Relaxed structures: P4/nmm BiOBr(001) on P42/mnm TiO2(100)

5 cells of BiOBr(001) on 6 of TiO2(100), with [2-10] along [001]; the film is strained by +4.5% and +1.1% in the plane and −3.5% along its normal. The learned potential PET-MAD placed the film on the substrate, for up to three pairs of terminations. DFT then relaxed up to 6 Å on each side of the interface, with the rest of the substrate held and the rest of the film rigid, and the same atoms of each slab alone.

The interface (30 Bi, 30 Br, 126 O and 48 Ti atoms), relaxed in r2SCAN+rVV10:
234
Lattice="8.8722 0 0 0 9.175 0 0 0 56" pbc="T T F"
O 2.956 1.715 7.119
O 5.913 1.715 7.119
O 8.87 1.715 7.119
O 2.956 6.302 7.119
O 5.913 6.302 7.119
O 8.87 6.302 7.119
Ti 1.475 2.211 8.093
Ti 4.433 2.211 8.093
Ti 7.39 2.211 8.093
Ti 1.475 6.798 8.093
Ti 4.433 6.798 8.093
Ti 7.39 6.798 8.093
O 0.003 3.413 8.875
O 2.96 3.413 8.875
O 5.918 3.413 8.875
O 0.003 8 8.875
O 2.96 8 8.875
O 5.918 8 8.875
O 1.48 1.005 9.462
O 4.437 1.005 9.462
O 7.394 1.005 9.462
O 1.48 5.592 9.462
O 4.437 5.592 9.462
O 7.394 5.592 9.462
Ti 2.948 4.555 10.335
Ti 5.905 4.555 10.335
Ti 8.863 4.555 10.335
Ti 2.948 9.142 10.335
Ti 5.905 9.142 10.335
Ti 8.863 9.142 10.335
O 1.478 3.74 11.23
O 4.436 3.74 11.23
O 7.393 3.74 11.23
O 1.478 8.327 11.23
O 4.436 8.327 11.23
O 7.393 8.327 11.23
O 0.001 1.45 11.744
O 2.958 1.45 11.744
O 5.915 1.45 11.744
O 0.001 6.037 11.744
O 2.958 6.037 11.744
O 5.915 6.037 11.744
Ti 1.479 2.294 12.649
Ti 4.436 2.294 12.649
Ti 7.394 2.294 12.649
Ti 1.479 6.881 12.649
Ti 4.436 6.881 12.649
Ti 7.394 6.881 12.649
O 0 3.192 13.547
O 2.957 3.192 13.547
O 5.915 3.192 13.547
O 0 7.779 13.547
O 2.957 7.779 13.547
O 5.915 7.779 13.547
O 1.479 0.898 14.044
O 4.436 0.898 14.044
O 7.394 0.898 14.044
O 1.479 5.485 14.044
O 4.436 5.485 14.044
O 7.394 5.485 14.044
Ti 0 0 14.942
Ti 2.957 0 14.942
Ti 5.915 0 14.942
Ti 0 4.588 14.942
Ti 2.957 4.588 14.942
Ti 5.915 4.588 14.942
O 1.479 3.689 15.84
O 4.436 3.689 15.84
O 7.394 3.689 15.84
O 1.479 8.277 15.84
O 4.436 8.277 15.84
O 7.394 8.277 15.84
O 0 1.396 16.338
O 2.957 1.396 16.338
O 5.915 1.396 16.338
O 0 5.983 16.338
O 2.957 5.983 16.338
O 5.915 5.983 16.338
Ti 1.479 2.294 17.236
Ti 4.436 2.294 17.236
Ti 7.394 2.294 17.236
Ti 1.479 6.881 17.236
Ti 4.436 6.881 17.236
Ti 7.394 6.881 17.236
O 0 3.192 18.134
O 2.957 3.192 18.134
O 5.915 3.192 18.134
O 0 7.779 18.134
O 2.957 7.779 18.134
O 5.915 7.779 18.134
O 1.479 0.898 18.632
O 4.436 0.898 18.632
O 7.394 0.898 18.632
O 1.479 5.485 18.632
O 4.436 5.485 18.632
O 7.394 5.485 18.632
Ti 0 0 19.53
Ti 2.957 0 19.53
Ti 5.915 0 19.53
Ti 0 4.588 19.53
Ti 2.957 4.588 19.53
Ti 5.915 4.588 19.53
O 1.479 3.73 20.423
O 4.437 3.73 20.43
O 7.392 3.727 20.428
O 1.476 8.319 20.428
O 4.436 8.315 20.422
O 7.396 8.315 20.429
O 2.962 1.434 20.946
O 8.865 1.435 20.946
O 2.954 6.02 20.944
O 5.916 1.429 20.957
O 5.92 6.015 20.951
O 8.869 6.019 20.954
Ti 1.478 2.262 21.837
Ti 4.436 2.271 21.84
Ti 7.395 2.266 21.845
Ti 4.434 6.843 21.832
Ti 1.477 6.858 21.844
Ti 7.396 6.853 21.845
O 0.005 3.307 22.689
O 2.955 3.302 22.701
O 5.913 3.305 22.7
O 0.004 7.889 22.715
O 2.95 7.892 22.688
O 5.914 7.894 22.675
O 1.467 1.102 23.273
O 4.431 1.123 23.305
O 7.401 1.109 23.31
O 1.487 5.697 23.293
O 4.436 5.695 23.285
O 7.389 5.702 23.315
Ti 0.003 4.501 24.075
Ti 2.956 4.508 24.077
Ti 5.923 4.501 24.085
Ti 2.953 9.102 24.059
Ti 5.914 9.082 24.056
Ti 8.862 9.09 24.105
O 7.406 3.933 25.013
O 1.478 3.996 25.047
O 4.43 8.533 24.98
O 7.374 8.527 25.03
O 4.436 4.013 25.055
O 1.486 8.636 25.078
Br 8.151 1.131 27.732
Br 1.018 6.512 27.72
Br 2.824 2.8 27.775
Br 6.316 4.828 27.821
Br 4.587 8.394 27.91
Bi 1.904 0.216 29.288
Bi 5.445 2.018 29.315
Bi 0.144 3.859 29.28
Bi 3.691 5.701 29.314
Bi 7.239 7.506 29.297
O 6.361 0.18 30.493
O 3.683 1.087 30.513
O 1.028 1.997 30.478
O 7.245 2.932 30.501
O 4.574 3.832 30.497
O 1.906 4.738 30.502
O 8.129 5.676 30.48
O 5.471 6.588 30.518
O 2.794 7.489 30.495
O 0.141 8.426 30.5
Bi 8.117 1.095 31.692
Bi 2.79 2.944 31.702
Bi 6.362 4.759 31.697
Bi 1.026 6.617 31.694
Bi 4.573 8.438 31.691
Br 1.914 0.154 33.186
Br 5.463 1.989 33.186
Br 0.14 3.824 33.186
Br 3.689 5.659 33.186
Br 7.238 7.494 33.186
Br 8.126 1.075 35.649
Br 2.802 2.91 35.649
Br 6.351 4.745 35.649
Br 1.028 6.58 35.649
Br 4.577 8.415 35.649
Bi 1.913 0.158 37.146
Bi 5.462 1.993 37.146
Bi 0.139 3.828 37.146
Bi 3.688 5.663 37.146
Bi 7.237 7.498 37.146
O 6.35 0.157 38.343
O 1.026 1.992 38.343
O 4.575 3.827 38.343
O 8.124 5.662 38.343
O 2.801 7.497 38.343
O 3.689 1.073 38.358
O 7.238 2.908 38.358
O 1.915 4.743 38.358
O 5.464 6.578 38.358
O 0.14 8.413 38.358
Bi 8.127 1.077 39.553
Bi 2.804 2.912 39.553
Bi 6.352 4.747 39.553
Bi 1.029 6.582 39.553
Bi 4.578 8.417 39.553
Br 1.914 0.154 41.045
Br 5.463 1.989 41.045
Br 0.14 3.824 41.045
Br 3.689 5.659 41.045
Br 7.238 7.494 41.045
Br 8.126 1.075 43.509
Br 2.802 2.91 43.509
Br 6.351 4.745 43.509
Br 1.028 6.58 43.509
Br 4.577 8.415 43.509
Bi 1.907 0.168 45
Bi 5.456 2.002 45
Bi 0.133 3.837 45
Bi 3.682 5.673 45
Bi 7.231 7.508 45
O 6.353 0.163 46.192
O 3.687 1.083 46.211
O 1.029 1.998 46.192
O 7.236 2.918 46.211
O 4.578 3.833 46.192
O 1.913 4.753 46.211
O 8.127 5.668 46.192
O 5.462 6.588 46.211
O 2.804 7.503 46.192
O 0.139 8.423 46.211
Bi 8.125 1.082 47.398
Bi 2.802 2.917 47.398
Bi 6.351 4.752 47.398
Bi 1.027 6.587 47.398
Bi 4.576 8.422 47.398
Br 1.911 0.156 48.935
Br 5.46 1.991 48.935
Br 0.137 3.826 48.935
Br 3.686 5.661 48.935
Br 7.234 7.496 48.935

The strained slab of P4/nmm BiOBr(001) alone (30 Bi, 30 Br and 30 O atoms), relaxed in r2SCAN+rVV10:
90
Lattice="8.8722 0 0 0 9.175 0 0 0 34.56" pbc="T T F"
Br 8.122 1.051 6.693
Br 2.798 2.881 6.697
Br 6.349 4.725 6.694
Br 1.024 6.553 6.692
Br 4.573 8.389 6.688
Bi 1.905 0.209 8.237
Bi 5.456 2.044 8.237
Bi 0.132 3.878 8.236
Bi 3.68 5.714 8.236
Bi 7.229 7.547 8.235
O 6.35 0.169 9.423
O 3.687 1.088 9.442
O 1.028 2.005 9.427
O 7.236 2.925 9.441
O 4.574 3.841 9.424
O 1.913 4.756 9.44
O 8.123 5.674 9.424
O 5.461 6.592 9.441
O 2.798 7.511 9.424
O 0.136 8.427 9.44
Bi 8.116 1.119 10.633
Bi 2.795 2.956 10.635
Bi 6.342 4.788 10.634
Bi 1.019 6.623 10.634
Bi 4.568 8.457 10.633
Br 1.915 0.151 12.123
Br 5.464 1.986 12.123
Br 0.141 3.821 12.123
Br 3.69 5.656 12.123
Br 7.239 7.491 12.123
Br 8.127 1.072 14.587
Br 2.803 2.907 14.587
Br 6.352 4.742 14.587
Br 1.029 6.577 14.587
Br 4.578 8.412 14.587
Bi 1.914 0.155 16.083
Bi 5.463 1.99 16.083
Bi 0.14 3.825 16.083
Bi 3.689 5.66 16.083
Bi 7.238 7.495 16.083
O 6.351 0.154 17.28
O 3.69 1.071 17.295
O 1.028 1.989 17.28
O 7.239 2.905 17.295
O 4.576 3.824 17.28
O 1.916 4.74 17.295
O 8.125 5.659 17.28
O 5.465 6.575 17.295
O 2.802 7.494 17.28
O 0.141 8.41 17.295
Bi 8.128 1.074 18.491
Bi 2.805 2.909 18.491
Bi 6.354 4.744 18.491
Bi 1.03 6.579 18.491
Bi 4.579 8.414 18.491
Br 1.915 0.151 19.983
Br 5.464 1.986 19.983
Br 0.141 3.821 19.983
Br 3.69 5.656 19.983
Br 7.239 7.491 19.983
Br 8.127 1.072 22.446
Br 2.803 2.907 22.446
Br 6.352 4.742 22.446
Br 1.029 6.577 22.446
Br 4.578 8.412 22.446
Bi 1.908 0.165 23.937
Bi 5.457 2 23.937
Bi 0.134 3.835 23.937
Bi 3.683 5.67 23.937
Bi 7.232 7.505 23.937
O 6.354 0.16 25.129
O 3.688 1.081 25.148
O 1.03 1.995 25.129
O 7.237 2.916 25.148
O 4.579 3.83 25.129
O 1.914 4.751 25.148
O 8.128 5.665 25.129
O 5.463 6.586 25.148
O 2.805 7.5 25.129
O 0.14 8.421 25.148
Bi 8.126 1.079 26.335
Bi 2.803 2.914 26.335
Bi 6.352 4.749 26.335
Bi 1.028 6.584 26.335
Bi 4.577 8.419 26.335
Br 1.912 0.153 27.872
Br 5.461 1.988 27.872
Br 0.138 3.824 27.872
Br 3.687 5.658 27.872
Br 7.235 7.494 27.872
